Relaxed structures from a DFT study of these cases:
- Fe on Ga's site with added H near the interface of amorphous Al2O3 on amorphous InGaZnO4
- Fe on Ga's site near the interface of amorphous Al2O3 on amorphous InGaZnO4

They can include metastable forms and reference structures, such as a clean host or a free molecule. Learned potentials proposed many of the starting structures, and made any amorphous part.

A periodic cell (Al52FeGa19HIn20O158Zn20, net moment 2 μB), relaxed in r2SCAN:
271
Lattice="11 0 0 0 11 0 0 0 25.6374" pbc="T T T"
O 7.582 9.496 0.203
O 0.29 9.93 0.227
Ga 8.303 3.771 0.313
In 2.572 3.953 0.498
O 5.708 7.191 0.648
Zn 6.983 0.271 0.713
Zn 3.564 0.55 0.687
In 9.419 9.109 1.041
Ga 5.69 5.303 1.073
O 8.97 5.346 1.094
In 3.577 7.524 1.077
O 1.395 7.736 1.127
O 5.846 3.235 1.168
In 10.954 6.157 1.176
O 3.837 5.395 1.305
O 3.085 2.208 1.649
O 9.083 2.675 1.601
Zn 10.986 2.901 1.644
O 3.338 9.828 1.598
O 0.402 0.978 1.739
Zn 1.46 9.658 1.847
O 0.937 4.477 2.169
O 5.815 0.309 2.351
O 8.769 10.644 2.421
O 9.633 7.566 2.516
Ga 5.776 2.141 2.58
O 6.378 5.55 2.857
Zn 8.436 5.841 2.955
Ga 10.343 0.322 3.083
O 4.267 7.707 3.085
Ga 2.818 2.034 3.445
Zn 8.835 2.9 3.499
O 0.376 9.747 3.488
In 4.24 9.889 3.507
O 1.02 6.719 3.68
O 7.14 2.127 3.829
O 4.569 2.705 3.897
Zn 4.957 4.716 3.966
Ga 1.306 4.881 3.973
Ga 10.714 7.994 3.963
In 7.339 10.944 4.109
O 2.882 0.375 4.186
O 9.367 4.564 4.251
Zn 2.839 7.126 4.26
In 6.006 7.329 4.275
O 1.6 3.019 4.356
O 6.006 9.393 4.449
O 10.085 1.494 4.484
O 3.175 5.201 4.569
O 7.915 6.897 4.949
O 2.909 8.833 5.13
Zn 1.558 10.196 5.05
O 8.749 10.088 5.425
Ga 5.682 2.452 5.509
O 6.141 4.264 5.543
Zn 0.093 2.978 5.647
O 10.632 8.141 5.761
O 6.504 0.891 5.915
O 0.821 4.934 5.91
In 8.272 5.004 5.948
O 5.023 6.833 6.104
In 2.767 4.094 6.402
In 9.742 0.558 6.465
In 8.618 8.266 6.529
O 4.118 2.389 6.613
Zn 0.24 6.56 6.754
O 0.803 10.767 6.753
In 3.821 8.277 6.936
Zn 2.724 0.94 7.067
O 9.705 2.659 7.063
O 1.485 2.546 7.165
Zn 5.628 5.381 7.312
O 4.079 10.388 7.314
O 9.338 6.351 7.373
O 1.685 7.683 7.673
In 6.282 10.841 7.65
O 7.429 4.41 7.788
O 7.007 8.844 7.76
Ga 0.801 9.323 7.939
O 8.37 0.467 8.098
O 3.962 4.552 8.1
In 8.056 2.588 8.553
Ga 4.338 2.715 8.593
O 10.058 9.127 8.595
O 6.017 1.919 8.675
In 0.184 3.039 8.726
Zn 8.452 5.573 8.992
O 4.138 8.294 9.039
O 3.267 1.17 9.094
O 5.937 6.109 9.189
Ga 3.803 10.186 9.226
O 1.896 9.78 9.424
O 10.892 1.175 9.617
Zn 2.196 7.491 9.634
In 6.264 8.156 9.602
O 9.543 4.021 9.752
O 5.631 10.38 9.789
In 9.316 10.914 9.902
Zn 1.627 0.591 10.116
O 1.484 4.01 10.064
Ga 9.86 7.98 10.077
Ga 4.601 5.316 10.152
O 8.231 7.103 10.223
O 0.296 6.905 10.292
O 4.376 3.458 10.424
Zn 6.029 1.234 10.528
O 8.011 1.518 10.527
O 3.197 6.366 10.791
Ga 2.695 3.182 11.209
In 0.079 5.108 11.264
O 9.701 9.401 11.286
O 2.155 1.515 11.708
O 3.464 9.305 11.808
In 9.043 2.61 11.903
O 5.448 5.972 11.924
Fe 4.355 7.533 11.901
Zn 7.526 6.288 11.963
O 5.979 8.498 11.983
H 2.694 5.272 12.149
O 5.237 1.189 12.246
O 10.866 3.376 12.337
O 8.233 4.561 12.413
Zn 5.048 10.298 12.415
O 2.821 4.417 12.628
O 10.095 0.88 12.839
Ga 0.916 1.216 13.027
Ga 9.817 8.973 13.081
O 8.351 7.731 13.231
O 0.571 8.258 13.339
Ga 2.332 9.051 13.276
Zn 4.507 5.014 13.424
O 0.3 5.557 13.429
O 3.358 7.314 13.46
Ga 5.937 2.019 13.677
O 7.808 2.15 13.734
Ga 6.74 8.425 13.785
O 5.926 3.83 13.948
O 1.597 10.711 13.855
Al 0.065 3.934 14.099
Al 7.781 4.073 14.06
O 6.295 10.182 14.087
O 1.024 2.453 14.337
Al 0.62 6.886 14.474
O 9.513 9.875 14.637
In 9.334 0.997 14.848
O 9.426 3.735 14.873
O 7.491 5.57 15.051
O 3.146 9.194 15.075
O 5.801 7.601 15.248
O 4.185 5.685 15.346
Al 3.656 7.477 15.29
O 5.354 1.453 15.376
O 1.975 6.684 15.547
O 10.27 7.184 15.567
Al 1.985 10.413 15.604
Al 6.198 10.919 15.684
O 3.111 3.382 15.817
Al 5.867 5.72 15.874
O 0.695 4.254 15.976
Al 2.478 5.026 16.042
Al 8.714 6.457 16.023
Al 1.45 2.495 16.074
Al 9.913 8.905 16.069
O 7.836 0.304 16.242
O 2.279 0.965 16.3
Al 4.628 2.754 16.422
O 8.268 8.19 16.397
O 0.526 9.643 16.365
O 10.563 1.851 16.496
Al 9.81 3.536 16.682
O 5.782 4.092 16.766
O 5.564 9.725 16.804
Al 6.588 8.216 16.943
O 8.949 5.128 17.195
O 8.092 2.79 17.266
O 3.929 7.638 17.262
O 6.654 6.383 17.407
Al 7.303 4.313 17.641
O 2.774 10.149 17.712
Al 7.911 1.135 17.803
O 2.509 5.213 17.813
Al 4.218 9.27 17.845
O 4.319 1.927 17.932
O 1.571 2.581 18.036
Al 2.662 1.031 18.142
Al 1.031 9.576 18.081
Al 2.751 6.855 18.35
O 10.351 3.507 18.49
Al 10.912 1.776 18.625
O 1.396 7.931 18.554
O 10.222 9.088 18.555
O 6.495 0.519 18.654
Al 1.181 4.294 18.654
O 6.791 8.501 18.722
O 0.904 0.206 18.817
O 9.347 0.8 18.761
O 0.143 5.737 18.9
Al 9.483 5.039 19.226
Al 7.233 6.784 19.164
O 7.498 4.727 19.347
O 8.97 6.824 19.342
Al 10.72 7.432 19.279
Al 5.13 1.501 19.483
O 4.577 9.318 19.632
Al 9.498 10.286 19.659
Al 6.4 9.957 19.804
O 3.354 0.877 19.891
O 3.487 6.718 19.948
O 1.91 4.235 20.343
O 0.474 1.921 20.431
O 5.974 6.38 20.355
O 6.007 2.791 20.456
O 8.012 10.178 20.521
Al 0.999 0.203 20.712
Al 6.173 4.614 20.796
Al 4.869 7.752 20.755
O 2.08 9.752 20.839
O 5.579 0.338 20.884
O 9.797 4.695 20.951
O 0.128 7.475 21.006
Al 3.775 10.454 20.954
Al 2.973 5.467 21.073
O 10.47 10.371 21.081
Al 1.317 2.994 21.482
O 6.227 8.768 21.461
O 4.401 4.565 21.637
Al 6.612 1.648 21.829
Al 0.077 5.782 21.824
Al 1.678 8.178 21.779
O 3.632 8.252 22.003
Al 7.607 9.616 22.149
O 1.849 6.283 22.16
O 8.278 2.339 22.252
O 7.205 4.856 22.304
Al 8.884 4.193 22.395
O 1.022 0.481 22.525
O 2.715 2.455 22.494
O 0.471 3.985 22.643
O 3.882 10.928 22.765
Al 4.16 3.369 22.924
Al 10.627 10.253 22.873
O 6.994 0.101 23.011
O 9.081 9.083 22.992
O 5.624 2.396 23.13
O 9.799 5.945 23.089
Al 2.489 0.858 23.311
O 0.786 8.87 23.272
O 5.036 6.439 23.579
Al 4.158 7.91 23.636
Al 6.591 5.764 23.709
Al 9.291 7.467 23.767
Al 5.361 10.831 23.759
Al 8.721 1.735 23.879
O 10.017 0.545 24.18
O 9.328 3.552 24.199
O 7.589 7.173 24.189
O 5.371 9.122 24.248
Al 0.113 3.952 24.336
O 4.067 3.48 24.687
O 2.838 8.051 24.76
O 2.162 0.551 24.97
Al 5.722 2.644 25.026
Al 1.055 8.405 25.014
O 6.703 4.614 25.092
O 5.208 0.816 25.237
O 7.515 1.961 25.18
O 1 5.172 25.213
O 10.28 7.676 25.224
Al 6.57 8.229 25.205
O 0.596 2.592 25.346
Al 0.457 0.76 25.507

A periodic cell (Al52FeGa19HIn20O158Zn20, charge +1, net moment 3 μB), relaxed in r2SCAN:
271
Lattice="11 0 0 0 11 0 0 0 25.6374" pbc="T T T"
O 7.572 9.486 0.218
O 0.275 9.918 0.24
Ga 8.299 3.754 0.311
In 2.572 3.949 0.498
Zn 6.946 0.257 0.684
Zn 3.545 0.542 0.674
O 5.702 7.192 0.66
In 9.407 9.092 1.047
Ga 5.691 5.303 1.07
O 8.97 5.328 1.097
In 3.573 7.515 1.078
O 1.388 7.723 1.136
O 5.843 3.228 1.173
In 10.949 6.144 1.167
O 3.837 5.386 1.326
O 3.078 2.199 1.649
O 9.079 2.661 1.609
Zn 10.984 2.893 1.638
O 3.333 9.824 1.604
O 0.404 0.969 1.744
Zn 1.456 9.646 1.844
O 0.926 4.47 2.184
O 5.821 0.29 2.358
O 9.631 7.548 2.531
O 8.782 10.608 2.458
Ga 5.783 2.123 2.574
O 6.385 5.557 2.862
Zn 8.44 5.817 2.947
Ga 10.355 0.307 3.086
O 4.278 7.705 3.09
Ga 2.824 2.022 3.443
Zn 8.84 2.883 3.503
O 0.386 9.733 3.501
In 4.253 9.886 3.499
O 1.03 6.714 3.707
O 7.143 2.107 3.832
O 4.577 2.69 3.892
Zn 4.958 4.702 3.949
Ga 1.318 4.875 3.977
Ga 10.718 7.984 3.969
In 7.354 10.927 4.117
O 2.894 0.369 4.195
O 9.354 4.552 4.259
Zn 2.85 7.122 4.26
In 6.017 7.325 4.275
O 1.621 3.013 4.374
O 10.095 1.47 4.494
O 6.007 9.39 4.47
O 3.186 5.195 4.575
O 7.913 6.895 4.987
Zn 1.573 10.187 5.048
O 2.924 8.828 5.134
Ga 5.704 2.441 5.492
O 6.146 4.255 5.523
O 8.741 10.07 5.467
Zn 0.109 2.958 5.652
O 10.63 8.127 5.771
O 6.552 0.899 5.935
O 0.832 4.919 5.917
In 8.271 4.996 5.953
O 5.039 6.834 6.11
In 2.777 4.071 6.395
In 9.751 0.541 6.477
O 4.134 2.366 6.603
In 8.634 8.242 6.561
Zn 0.257 6.549 6.749
O 0.813 10.752 6.753
In 3.842 8.282 6.93
O 9.717 2.631 7.04
Zn 2.731 0.94 7.074
O 1.492 2.538 7.186
Zn 5.641 5.378 7.306
O 4.103 10.391 7.308
O 9.363 6.317 7.396
O 1.707 7.687 7.657
In 6.322 10.824 7.65
O 7.416 4.402 7.77
O 7.026 8.825 7.787
Ga 0.811 9.313 7.94
O 8.405 0.434 8.128
O 3.987 4.539 8.074
In 8.057 2.556 8.53
Ga 4.381 2.711 8.561
O 10.088 9.1 8.624
O 6.042 1.889 8.67
In 0.17 3.027 8.747
Zn 8.463 5.522 9.015
O 4.158 8.294 9.038
O 3.297 1.175 9.108
O 5.968 6.114 9.201
Ga 3.838 10.199 9.208
O 1.935 9.769 9.411
O 10.928 1.127 9.567
Zn 2.258 7.543 9.618
In 6.282 8.155 9.632
O 9.414 3.834 9.69
O 5.658 10.372 9.779
O 1.532 3.968 10.027
In 9.339 10.92 9.963
Zn 1.645 0.563 10.117
Ga 9.905 7.951 10.106
Ga 4.659 5.316 10.178
O 8.277 7.077 10.223
O 0.386 6.932 10.319
O 4.446 3.452 10.394
Zn 6.061 1.219 10.542
O 8.018 1.47 10.571
O 3.194 6.329 10.769
Ga 2.771 3.104 11.14
O 9.72 9.382 11.306
In 0.582 5.244 11.463
O 2.158 1.495 11.703
In 9.076 2.744 11.796
O 3.475 9.299 11.85
H 2.928 5.284 11.877
O 5.996 8.489 11.935
O 5.423 5.977 11.959
Zn 7.544 6.31 11.974
Fe 4.35 7.547 11.966
O 5.207 1.202 12.232
O 10.871 3.524 12.322
O 8.148 4.564 12.4
Zn 5.041 10.312 12.439
O 2.813 4.462 12.466
O 10.1 0.975 12.786
Ga 0.916 1.238 13.035
Ga 9.812 8.974 13.112
O 8.345 7.741 13.237
Ga 2.308 9.067 13.293
O 0.559 8.262 13.373
Zn 4.443 5.002 13.457
O 3.309 7.291 13.46
O 0.398 5.598 13.553
Ga 5.926 2.029 13.663
O 7.788 2.176 13.705
Ga 6.735 8.424 13.789
O 1.582 10.729 13.858
O 5.88 3.836 13.964
Al 0.044 3.962 14.123
Al 7.749 4.074 14.052
O 6.279 10.18 14.07
O 1.036 2.502 14.315
Al 0.622 6.95 14.587
O 9.511 9.912 14.641
In 9.303 1.038 14.801
O 9.406 3.754 14.864
O 7.473 5.585 15.036
O 3.142 9.205 15.057
O 5.759 7.607 15.226
O 4.162 5.692 15.35
Al 3.663 7.493 15.307
O 5.332 1.453 15.357
O 1.984 6.732 15.633
O 10.239 7.223 15.627
Al 1.987 10.428 15.612
Al 6.184 10.927 15.672
O 3.094 3.402 15.81
Al 5.853 5.713 15.864
O 0.677 4.267 16.002
Al 8.671 6.481 16.044
Al 1.43 2.509 16.069
Al 2.462 5.041 16.068
Al 9.873 8.956 16.119
O 7.822 0.316 16.22
O 2.274 0.988 16.287
O 0.524 9.653 16.347
Al 4.613 2.759 16.406
O 8.211 8.228 16.363
O 10.55 1.865 16.459
Al 9.793 3.542 16.681
O 5.769 4.096 16.761
O 5.541 9.739 16.791
Al 6.546 8.225 16.942
O 8.926 5.131 17.191
O 8.079 2.792 17.258
O 3.942 7.653 17.274
O 6.647 6.396 17.386
Al 7.287 4.307 17.641
O 2.763 10.161 17.684
Al 7.899 1.135 17.788
O 2.509 5.215 17.834
O 4.312 1.936 17.92
Al 4.21 9.291 17.854
O 1.554 2.585 18.034
Al 2.654 1.048 18.133
Al 1.024 9.585 18.061
Al 2.743 6.868 18.348
O 10.332 3.506 18.488
O 10.189 9.091 18.492
O 6.485 0.522 18.646
Al 10.9 1.78 18.632
O 1.384 7.946 18.551
O 9.338 0.798 18.743
Al 1.165 4.299 18.653
O 6.762 8.506 18.718
O 0.892 0.204 18.811
O 0.126 5.743 18.879
Al 9.466 5.047 19.215
Al 7.214 6.789 19.159
O 7.479 4.74 19.341
O 8.954 6.837 19.323
Al 10.708 7.435 19.259
Al 5.124 1.513 19.473
O 4.561 9.333 19.636
Al 9.485 10.281 19.638
Al 6.388 9.965 19.803
O 3.347 0.888 19.878
O 3.468 6.729 19.95
O 1.887 4.239 20.346
O 0.46 1.916 20.43
O 5.958 6.389 20.355
O 5.996 2.801 20.452
O 8.005 10.175 20.511
Al 0.986 0.197 20.706
Al 6.159 4.622 20.797
Al 4.852 7.76 20.755
O 2.079 9.758 20.841
O 5.572 0.351 20.88
O 9.781 4.708 20.941
Al 3.766 10.474 20.948
O 0.118 7.48 20.988
Al 2.955 5.471 21.071
O 10.463 10.35 21.06
Al 1.298 2.994 21.48
O 6.21 8.78 21.461
O 4.385 4.571 21.641
Al 6.603 1.659 21.823
Al 0.06 5.788 21.814
Al 1.67 8.176 21.773
O 3.617 8.24 22.011
Al 7.598 9.619 22.142
O 1.827 6.281 22.16
O 8.27 2.342 22.251
O 7.196 4.856 22.305
Al 8.88 4.195 22.392
O 1.001 0.476 22.519
O 2.696 2.456 22.499
O 0.438 3.974 22.639
O 3.87 10.933 22.759
Al 4.144 3.369 22.922
Al 10.613 10.243 22.86
O 6.989 0.104 23.01
O 9.069 9.081 22.989
O 5.613 2.398 23.13
O 9.789 5.945 23.087
Al 2.469 0.853 23.304
O 0.773 8.863 23.272
O 5.03 6.439 23.607
Al 4.147 7.908 23.641
Al 6.585 5.761 23.712
Al 5.351 10.831 23.748
Al 9.282 7.466 23.765
Al 8.708 1.725 23.873
O 10.005 0.535 24.181
O 9.316 3.546 24.208
O 7.583 7.169 24.196
Al 0.103 3.939 24.335
O 5.36 9.124 24.252
O 4.059 3.478 24.69
O 2.829 8.05 24.77
O 2.144 0.534 24.964
Al 5.714 2.646 25.024
Al 1.045 8.4 25.013
O 6.696 4.61 25.1
O 5.197 0.812 25.236
O 7.505 1.956 25.182
O 0.998 5.154 25.218
O 10.27 7.667 25.23
Al 6.558 8.224 25.204
O 0.586 2.58 25.349
Al 0.44 0.748 25.503

A periodic cell (Al52FeGa19HIn20O158Zn20, charge +1, net moment 5 μB), relaxed in r2SCAN:
271
Lattice="11 0 0 0 11 0 0 0 25.6374" pbc="T T T"
O 7.582 9.483 0.24
Ga 8.294 3.727 0.314
O 0.275 9.916 0.251
In 2.578 3.946 0.511
Zn 6.91 0.241 0.67
Zn 3.549 0.537 0.68
O 5.709 7.187 0.651
Ga 5.703 5.303 1.072
O 8.985 5.304 1.067
In 10.959 6.135 1.138
In 3.589 7.519 1.087
O 1.4 7.716 1.127
In 9.417 9.088 1.074
O 5.867 3.224 1.178
O 3.849 5.387 1.332
O 9.072 2.645 1.627
Zn 10.976 2.886 1.648
O 3.349 9.824 1.626
O 3.088 2.189 1.653
O 0.406 0.964 1.762
Zn 1.475 9.637 1.837
O 0.933 4.466 2.167
O 5.825 0.276 2.35
O 9.66 7.508 2.522
Ga 5.817 2.1 2.568
O 8.828 10.55 2.555
O 6.426 5.563 2.858
Zn 8.471 5.768 2.921
Ga 10.401 0.295 3.136
O 4.352 7.717 3.089
Ga 2.87 2.009 3.452
Zn 8.873 2.841 3.536
O 0.429 9.706 3.5
In 4.312 9.899 3.506
O 1.104 6.713 3.692
O 7.165 2.072 3.841
O 4.622 2.686 3.882
Ga 10.759 7.945 3.946
Zn 5.015 4.699 3.958
Ga 1.361 4.871 3.952
O 9.365 4.537 4.25
In 7.452 10.922 4.22
O 2.94 0.374 4.262
O 1.65 3.009 4.346
Zn 2.924 7.115 4.26
In 6.097 7.341 4.277
O 6.065 9.41 4.5
O 10.114 1.435 4.551
O 3.232 5.185 4.556
O 7.97 6.925 5.04
Zn 1.603 10.115 5.039
O 3.009 8.821 5.133
Ga 5.777 2.427 5.475
O 6.203 4.242 5.52
Zn 0.123 2.921 5.622
O 10.692 8.116 5.738
O 8.788 10.107 5.66
O 0.858 4.903 5.884
O 6.679 0.942 6.006
In 8.303 5.005 5.955
O 5.104 6.804 6.1
In 2.802 4.055 6.353
O 4.169 2.351 6.535
In 9.854 0.522 6.702
Zn 0.313 6.541 6.697
In 8.737 8.24 6.658
O 0.935 10.72 6.772
Zn 2.782 0.922 6.921
In 3.98 8.296 6.909
O 9.731 2.639 7.049
O 1.513 2.529 7.138
Zn 5.672 5.362 7.328
O 4.259 10.391 7.259
O 9.442 6.274 7.389
O 1.813 7.671 7.584
In 6.466 10.829 7.708
O 7.441 4.428 7.79
O 7.037 8.802 7.835
O 4.006 4.508 8.045
Ga 0.895 9.275 7.953
O 8.47 0.406 8.35
In 8.081 2.56 8.521
Ga 4.393 2.69 8.478
O 10.181 8.928 8.513
O 6.059 1.875 8.619
In 0.232 3.104 8.72
O 3.323 1.169 8.997
Zn 8.532 5.532 9.011
O 4.186 8.321 9.054
Ga 3.908 10.259 9.11
O 5.939 6.093 9.243
O 10.904 1.107 9.332
O 2.011 9.806 9.43
Zn 2.286 7.36 9.45
O 9.46 3.854 9.648
In 6.293 8.125 9.658
Zn 1.629 0.687 9.907
O 5.618 10.418 9.938
O 1.67 3.868 10.006
Ga 10 7.91 10.07
Ga 4.708 5.201 10.244
O 8.32 7.076 10.22
In 9.389 0.164 10.367
O 4.534 3.339 10.37
O 0.498 6.902 10.361
Zn 5.995 1.452 10.552
O 7.944 1.694 10.631
O 3.184 6.257 10.707
H 2.636 9.575 11.042
Ga 2.863 2.994 11.197
O 9.763 9.338 11.272
O 2.166 1.357 11.618
In 1.149 5.281 11.594
In 9.17 2.982 11.692
O 3.226 9.383 11.806
Fe 4.229 7.337 11.938
O 5.455 5.829 11.975
Zn 7.565 6.318 11.963
O 5.839 8.457 11.979
Zn 5.167 10.312 12.157
O 5.171 1.21 12.255
O 10.991 3.591 12.29
O 10.095 0.96 12.423
O 8.142 4.601 12.447
O 2.8 4.193 12.566
Ga 0.886 1.214 12.921
Ga 9.773 8.929 13.076
O 8.266 7.775 13.209
Zn 4.366 4.787 13.422
O 0.506 8.235 13.42
Ga 2.212 9.079 13.384
O 3.272 7.391 13.476
O 0.487 5.594 13.605
Ga 5.961 1.964 13.695
O 7.823 2.152 13.729
Ga 6.658 8.443 13.798
O 1.484 10.736 13.881
O 5.892 3.777 14.001
O 6.267 10.206 14.05
Al 0.044 3.957 14.093
Al 7.738 4.057 14.073
O 0.781 2.336 14.342
O 9.507 9.972 14.553
Al 0.581 6.936 14.652
In 9.328 1.085 14.784
O 9.401 3.767 14.862
O 7.441 5.588 15.031
O 3.073 9.218 15.099
O 5.699 7.61 15.227
O 4.12 5.683 15.297
Al 3.634 7.498 15.334
O 5.338 1.439 15.39
O 10.166 7.241 15.629
Al 1.918 10.446 15.643
O 1.961 6.747 15.681
Al 6.193 10.914 15.674
O 3.058 3.372 15.768
Al 5.811 5.702 15.83
O 0.675 4.241 15.965
Al 2.445 5.024 16.044
Al 9.802 8.999 16.043
Al 1.377 2.492 16.064
Al 8.595 6.501 16.077
O 7.84 0.293 16.221
O 2.243 0.995 16.299
O 8.15 8.281 16.319
Al 4.583 2.75 16.401
O 0.439 9.68 16.365
O 10.502 1.861 16.515
Al 9.757 3.547 16.685
O 5.718 4.112 16.77
O 5.503 9.744 16.788
Al 6.498 8.232 16.944
O 8.038 2.794 17.245
O 8.901 5.131 17.188
O 3.933 7.651 17.279
O 6.658 6.404 17.353
Al 7.251 4.311 17.636
O 2.709 10.157 17.684
Al 7.883 1.132 17.782
O 2.493 5.2 17.817
O 4.276 1.944 17.925
Al 4.166 9.302 17.852
O 1.523 2.59 18.036
Al 2.618 1.054 18.145
Al 0.965 9.585 18.081
Al 2.712 6.858 18.334
O 10.303 3.517 18.49
O 1.359 7.942 18.538
O 6.46 0.522 18.637
Al 10.866 1.787 18.635
O 10.176 9.099 18.566
Al 1.151 4.298 18.66
O 6.735 8.502 18.715
O 0.861 0.214 18.821
O 9.303 0.813 18.771
O 0.113 5.744 18.886
Al 9.448 5.048 19.217
Al 7.195 6.789 19.156
O 7.453 4.747 19.334
O 8.935 6.835 19.312
Al 10.688 7.438 19.272
Al 5.101 1.514 19.47
O 4.534 9.338 19.63
Al 9.463 10.3 19.668
Al 6.364 9.967 19.8
O 3.322 0.888 19.883
O 3.442 6.729 19.94
O 1.88 4.238 20.347
O 5.934 6.389 20.346
O 0.442 1.926 20.436
O 5.98 2.802 20.449
O 7.976 10.174 20.517
Al 0.963 0.207 20.717
Al 4.829 7.761 20.746
Al 6.141 4.623 20.796
O 2.051 9.759 20.843
O 5.55 0.352 20.876
O 9.762 4.713 20.943
Al 3.742 10.473 20.949
O 0.1 7.478 20.999
Al 2.943 5.474 21.071
O 10.434 10.379 21.089
Al 1.292 2.994 21.484
O 6.187 8.777 21.457
O 4.372 4.573 21.642
Al 6.59 1.659 21.818
Al 0.048 5.785 21.82
Al 1.653 8.177 21.777
O 3.602 8.243 22.009
Al 7.579 9.611 22.145
O 8.258 2.339 22.248
O 1.816 6.282 22.162
O 7.184 4.858 22.301
Al 8.867 4.192 22.394
O 0.994 0.484 22.53
O 2.688 2.46 22.508
O 0.428 3.975 22.637
O 3.856 10.93 22.761
Al 4.137 3.374 22.928
Al 10.601 10.249 22.878
O 6.977 0.104 23.005
O 9.053 9.079 22.994
O 5.604 2.4 23.128
O 9.78 5.942 23.096
Al 2.462 0.857 23.315
O 0.764 8.867 23.278
O 5.024 6.442 23.597
Al 4.148 7.914 23.637
Al 6.578 5.762 23.712
Al 5.341 10.833 23.74
Al 9.278 7.465 23.77
Al 8.703 1.72 23.868
O 9.997 0.529 24.192
O 9.312 3.534 24.204
O 7.58 7.167 24.198
Al 0.1 3.928 24.335
O 5.37 9.128 24.251
O 4.058 3.478 24.696
O 2.839 8.067 24.774
O 2.141 0.531 24.975
Al 5.715 2.652 25.022
Al 1.05 8.403 25.014
O 6.69 4.603 25.093
O 5.191 0.814 25.229
O 7.502 1.949 25.18
O 1.011 5.144 25.202
O 10.271 7.67 25.233
Al 6.567 8.228 25.206
O 0.575 2.573 25.358
Al 0.437 0.745 25.519
